Relaxed structures: Aea2 Si2CN4(100) on R3m GeTe(11-20)

3 cells of Si2CN4(100) on 4 of GeTe(11-20), with [011] along [1-100]; the film is strained by +4.7% and −2.0% in the plane and +0.2% along its normal. The learned potential PET-MAD placed the film on the substrate, for up to three pairs of terminations. DFT then relaxed up to 6 Å on each side of the interface, with the rest of the substrate held and the rest of the film rigid, and the same atoms of each slab alone.

The interface (21 C, 44 Ge, 84 N, 42 Si and 44 Te atoms), relaxed in r2SCAN+rVV10:
235
Lattice="-4.0385 6.0019 0 -13.2395 -6.0019 0 0 0 53.76" pbc="T T F"
Te -13.454 -3.241 6.647
Te -9.135 -3.241 6.647
Te -8.854 2.761 6.647
Te -4.534 2.761 6.647
Ge -13.258 0.068 6.916
Ge -8.939 0.068 6.916
Ge -4.619 0.068 6.916
Ge -0.3 0.068 6.916
Ge -11.16 -3.065 8.527
Ge -6.84 -3.065 8.527
Ge -6.559 2.937 8.527
Ge -2.24 2.937 8.527
Te -15.475 -0.219 8.72
Te -11.156 -0.219 8.72
Te -6.836 -0.219 8.72
Te -2.517 -0.219 8.72
Te -13.417 -3.207 10.914
Te -9.098 -3.207 10.914
Te -8.817 2.795 10.914
Te -4.497 2.795 10.914
Ge -13.045 0.078 10.992
Ge -8.726 0.078 10.992
Ge -4.406 0.078 10.992
Ge -0.087 0.078 10.992
Ge -10.958 -3.014 12.977
Te -15.426 -0.207 12.977
Te -11.106 -0.207 12.977
Te -6.787 -0.207 12.977
Te -2.467 -0.207 12.977
Ge -10.677 2.988 12.977
Ge -6.358 2.988 12.977
Ge -2.038 2.988 12.977
Te -13.407 -3.208 15.065
Te -9.087 -3.208 15.065
Ge -12.977 -0.013 15.065
Ge -8.658 -0.013 15.065
Ge -4.338 -0.013 15.065
Te -8.806 2.794 15.065
Te -4.487 2.794 15.065
Ge -4.057 5.989 15.065
Ge -10.958 -3.014 17.154
Te -15.426 -0.207 17.154
Te -11.106 -0.207 17.154
Te -6.787 -0.207 17.154
Te -2.467 -0.207 17.154
Ge -10.677 2.988 17.154
Ge -6.358 2.988 17.154
Ge -2.038 2.988 17.154
Te -13.407 -3.208 19.242
Te -9.087 -3.208 19.242
Ge -12.977 -0.013 19.242
Ge -8.658 -0.013 19.242
Ge -4.338 -0.013 19.242
Te -8.806 2.794 19.242
Te -4.487 2.794 19.242
Ge -4.057 5.989 19.242
Ge -10.958 -3.014 21.33
Te -15.426 -0.207 21.33
Te -11.106 -0.207 21.33
Te -6.787 -0.207 21.33
Te -2.467 -0.207 21.33
Ge -10.677 2.988 21.33
Ge -6.358 2.988 21.33
Ge -2.038 2.988 21.33
Ge -12.987 -0.021 23.349
Ge -4.448 0.062 23.271
Te -8.788 2.772 23.331
Te -4.406 2.778 23.283
Te -9.081 -3.22 23.381
Ge -8.699 -0.019 23.437
Ge -0.063 0.012 23.375
Te -13.365 -3.194 23.508
Ge -11.087 -3.048 25.264
Te -6.809 -0.264 25.523
Te -15.598 -0.219 25.485
Ge -6.575 2.803 25.542
Te -11.122 -0.304 25.56
Ge -10.643 2.865 25.57
Ge -2.481 2.973 25.659
Te -2.527 -0.223 25.932
Ge -8.858 0.013 27.322
Te -8.636 2.712 27.326
Ge -0.199 0.089 27.421
Te -13.576 -3.101 27.52
Te -4.69 2.88 27.543
Te -8.467 -3.424 27.949
Ge -13.23 -0.085 27.855
Ge -3.656 0.622 28.386
Si -14.881 -3.116 29.729
N -12.7 -0.233 29.691
N -2.35 1.305 29.658
N -16.013 -1.858 29.805
N -5.705 -2.141 29.868
Si -4.903 -0.735 30.116
Si -12.2 1.363 30.173
C -3.746 4.702 30.275
N -11.042 -2.332 30.384
N -8.02 1.644 30.392
C -6.946 1.117 30.488
N -5.829 0.63 30.571
N -4.704 5.293 30.689
C -10.22 -3.111 30.792
Si -12.476 -1.523 30.817
Si -9.422 2.559 30.85
N -13.728 -2.767 30.984
Si -2.088 0.205 30.964
N -10.703 1.358 31.029
N -3.459 -0.825 31.113
N -9.345 -3.874 31.156
N -12.17 -0.737 32.347
N -1.838 1.142 32.398
N -9.039 3.175 32.445
Si -13.785 -3.686 32.481
Si -10.768 0.343 32.465
N -12.29 -4.466 32.62
N -9.349 -0.575 32.615
Si -7.679 4.238 32.569
N -6.275 3.336 32.818
C -8.4 -1.206 33.021
C -11.422 -5.178 33.066
C -5.258 2.75 33.075
N -4.214 2.204 33.322
N -7.436 -1.811 33.419
N -14.572 0.144 33.502
Si -13.278 -0.939 33.673
Si -3.046 1.026 33.652
Si -10.223 3.057 33.679
N -13.965 -2.55 33.779
N -3.778 -0.554 33.807
N -10.913 1.452 33.794
N -12.424 -0.563 35.128
N -2.252 1.437 35.128
N -9.357 3.438 35.128
Si -14.737 -3.001 35.279
Si -4.564 -1 35.279
Si -11.67 1.001 35.279
N -8.888 -3.95 35.654
N -5.821 0.051 35.654
N -2.754 4.053 35.654
C -9.791 -3.187 35.844
C -6.725 0.814 35.844
C -3.658 4.815 35.844
N -10.668 -2.39 36.046
N -7.601 1.612 36.046
N -4.534 5.613 36.046
Si -12.187 -1.734 36.377
Si -2.015 0.267 36.377
Si -9.12 2.267 36.377
N -13.512 -2.869 36.51
N -3.339 -0.869 36.51
N -10.445 1.132 36.51
N -11.981 -0.872 37.876
N -1.809 1.128 37.876
N -8.914 3.129 37.876
Si -13.726 -3.734 38.006
Si -10.659 0.267 38.006
Si -7.592 4.268 38.006
N -12.207 -4.39 38.336
N -9.14 -0.389 38.336
N -6.073 3.613 38.336
C -8.264 -1.188 38.541
C -15.37 0.812 38.541
C -5.197 2.813 38.541
N -7.357 -1.945 38.741
N -14.463 0.056 38.741
N -4.29 2.056 38.741
Si -13.206 -0.999 39.107
Si -3.033 1.002 39.107
Si -10.139 3.002 39.107
N -13.964 -2.562 39.254
N -3.791 -0.561 39.254
N -10.897 1.44 39.254
N -12.424 -0.563 40.584
N -2.252 1.437 40.584
N -9.357 3.438 40.584
Si -14.737 -3.001 40.735
Si -4.564 -1 40.735
Si -11.67 1.001 40.735
N -8.888 -3.95 41.11
N -5.821 0.051 41.11
N -2.754 4.053 41.11
C -9.791 -3.187 41.3
C -6.725 0.814 41.3
C -3.658 4.815 41.3
N -10.668 -2.39 41.502
N -7.601 1.612 41.502
N -4.534 5.613 41.502
Si -12.187 -1.734 41.834
Si -2.015 0.267 41.834
Si -9.12 2.267 41.834
N -13.512 -2.869 41.966
N -3.339 -0.869 41.966
N -10.445 1.132 41.966
N -12.016 -0.829 43.307
N -1.844 1.172 43.307
N -8.949 3.173 43.307
Si -13.713 -3.743 43.455
Si -10.646 0.258 43.455
Si -7.58 4.26 43.455
N -12.277 -4.611 43.776
N -9.21 -0.61 43.776
N -6.143 3.392 43.776
C -8.239 -1.216 44.148
C -15.345 0.785 44.148
C -5.172 2.786 44.148
N -7.24 -1.775 44.534
N -14.346 0.225 44.534
N -4.173 2.226 44.534
Si -13.156 -0.984 44.615
Si -2.984 1.017 44.615
Si -10.089 3.018 44.615
N -13.921 -2.558 44.694
N -3.749 -0.557 44.694
N -10.854 1.444 44.694
N -12.128 -0.732 46.032
N -1.956 1.269 46.032
N -9.061 3.27 46.032
Si -14.368 -3.192 46.292
Si -4.196 -1.191 46.292
Si -11.301 0.809 46.292
Si -11.838 -2.206 46.845
Si -1.666 -0.205 46.845
Si -8.771 1.795 46.845
N -15.587 -2.146 46.909
N -5.415 -0.145 46.909
N -12.52 1.855 46.909
C -9.368 -3.359 46.975
C -6.301 0.643 46.975
C -3.234 4.644 46.975
N -10.21 -2.474 47.061
N -7.143 1.528 47.061
N -4.076 5.529 47.061
N -13.001 -3.244 47.241
N -2.829 -1.243 47.241
N -9.934 0.757 47.241

The strained slab of Aea2 Si2CN4(100) alone (21 C, 84 N and 42 Si atoms), relaxed in r2SCAN+rVV10:
147
Lattice="-4.0385 6.0019 0 -13.2395 -6.0019 0 0 0 30.72" pbc="T T F"
N -5.794 -2.155 6.652
N -12.901 -0.153 6.653
N -2.728 1.846 6.652
N -8.96 -3.282 6.88
N -16.065 -1.283 6.877
N -5.892 0.718 6.878
C -10.098 -2.833 6.963
N -11.184 -2.348 7.029
N -1.011 -0.349 7.029
C -7.031 1.167 6.962
N -8.117 1.652 7.03
C -3.964 5.168 6.961
Si -15.304 -2.749 7.064
Si -5.132 -0.748 7.064
Si -12.238 1.253 7.065
Si -12.521 -1.443 7.63
Si -2.348 0.557 7.63
Si -9.453 2.558 7.63
N -13.81 -2.63 7.889
N -3.637 -0.629 7.889
N -10.742 1.372 7.889
N -12.044 -0.826 9.221
N -1.872 1.174 9.221
N -8.977 3.175 9.221
Si -13.783 -3.69 9.305
Si -10.716 0.311 9.305
Si -7.649 4.312 9.305
N -12.302 -4.515 9.386
N -9.236 -0.514 9.386
N -6.169 3.487 9.386
C -8.317 -1.189 9.792
C -15.422 0.812 9.792
C -5.25 2.812 9.792
N -7.371 -1.829 10.18
N -14.477 0.172 10.18
N -4.304 2.173 10.179
Si -13.226 -0.955 10.477
Si -3.053 1.045 10.477
Si -10.159 3.046 10.477
N -13.928 -2.556 10.618
N -3.755 -0.555 10.618
N -10.861 1.445 10.618
N -12.407 -0.554 11.945
N -2.234 1.447 11.945
N -9.34 3.447 11.945
Si -14.719 -2.991 12.095
Si -4.546 -0.99 12.095
Si -11.652 1.01 12.095
N -8.87 -3.941 12.471
N -5.804 0.061 12.471
N -2.737 4.062 12.471
C -9.774 -3.178 12.661
C -6.707 0.823 12.661
C -3.64 4.825 12.661
N -10.65 -2.38 12.863
N -7.583 1.621 12.863
N -4.516 5.622 12.863
Si -12.17 -1.725 13.194
Si -1.997 0.276 13.194
Si -9.103 2.277 13.194
N -13.494 -2.86 13.327
N -3.321 -0.859 13.327
N -10.427 1.141 13.327
N -11.963 -0.863 14.692
N -1.791 1.138 14.692
N -8.896 3.138 14.692
Si -13.708 -3.725 14.822
Si -10.641 0.276 14.822
Si -7.574 4.278 14.822
N -12.189 -4.38 15.153
N -9.123 -0.379 15.153
N -6.056 3.622 15.153
C -8.246 -1.179 15.357
C -15.352 0.822 15.357
C -5.179 2.822 15.357
N -7.34 -1.936 15.558
N -14.445 0.065 15.558
N -4.273 2.066 15.558
Si -13.188 -0.989 15.923
Si -3.016 1.011 15.923
Si -10.121 3.012 15.923
N -13.946 -2.552 16.071
N -3.773 -0.552 16.071
N -10.879 1.449 16.071
N -12.407 -0.554 17.4
N -2.234 1.447 17.4
N -9.34 3.447 17.4
Si -14.719 -2.991 17.551
Si -4.546 -0.99 17.551
Si -11.652 1.01 17.551
N -8.87 -3.941 17.927
N -5.804 0.061 17.927
N -2.737 4.062 17.927
C -9.774 -3.178 18.117
C -6.707 0.823 18.117
C -3.64 4.825 18.117
N -10.65 -2.38 18.319
N -7.583 1.621 18.319
N -4.516 5.622 18.319
Si -12.17 -1.725 18.65
Si -1.997 0.276 18.65
Si -9.103 2.277 18.65
N -13.494 -2.86 18.783
N -3.321 -0.859 18.783
N -10.427 1.141 18.783
N -11.998 -0.819 20.124
N -1.826 1.181 20.124
N -8.931 3.182 20.124
Si -13.696 -3.734 20.271
Si -10.629 0.268 20.271
Si -7.562 4.269 20.271
N -12.259 -4.602 20.593
N -9.192 -0.6 20.593
N -6.125 3.401 20.593
C -8.221 -1.206 20.964
C -15.327 0.794 20.964
C -5.154 2.795 20.964
N -7.223 -1.766 21.351
Si -13.139 -0.974 21.432
N -14.328 0.235 21.351
Si -2.966 1.026 21.432
N -4.155 2.235 21.351
Si -10.072 3.027 21.432
N -13.903 -2.548 21.511
N -3.731 -0.547 21.511
N -10.836 1.453 21.511
N -12.11 -0.722 22.849
N -1.938 1.278 22.849
N -9.043 3.279 22.849
Si -14.35 -3.183 23.108
Si -4.178 -1.182 23.108
Si -11.283 0.819 23.108
Si -11.82 -2.197 23.661
N -15.569 -2.136 23.725
Si -1.648 -0.196 23.661
N -5.397 -0.136 23.725
Si -8.754 1.805 23.661
N -12.502 1.865 23.725
C -9.35 -3.349 23.792
C -6.283 0.652 23.792
C -3.216 4.653 23.792
N -10.193 -2.464 23.877
N -7.125 1.537 23.877
N -4.059 5.538 23.877
N -12.983 -3.234 24.057
N -2.811 -1.234 24.057
N -9.916 0.767 24.057
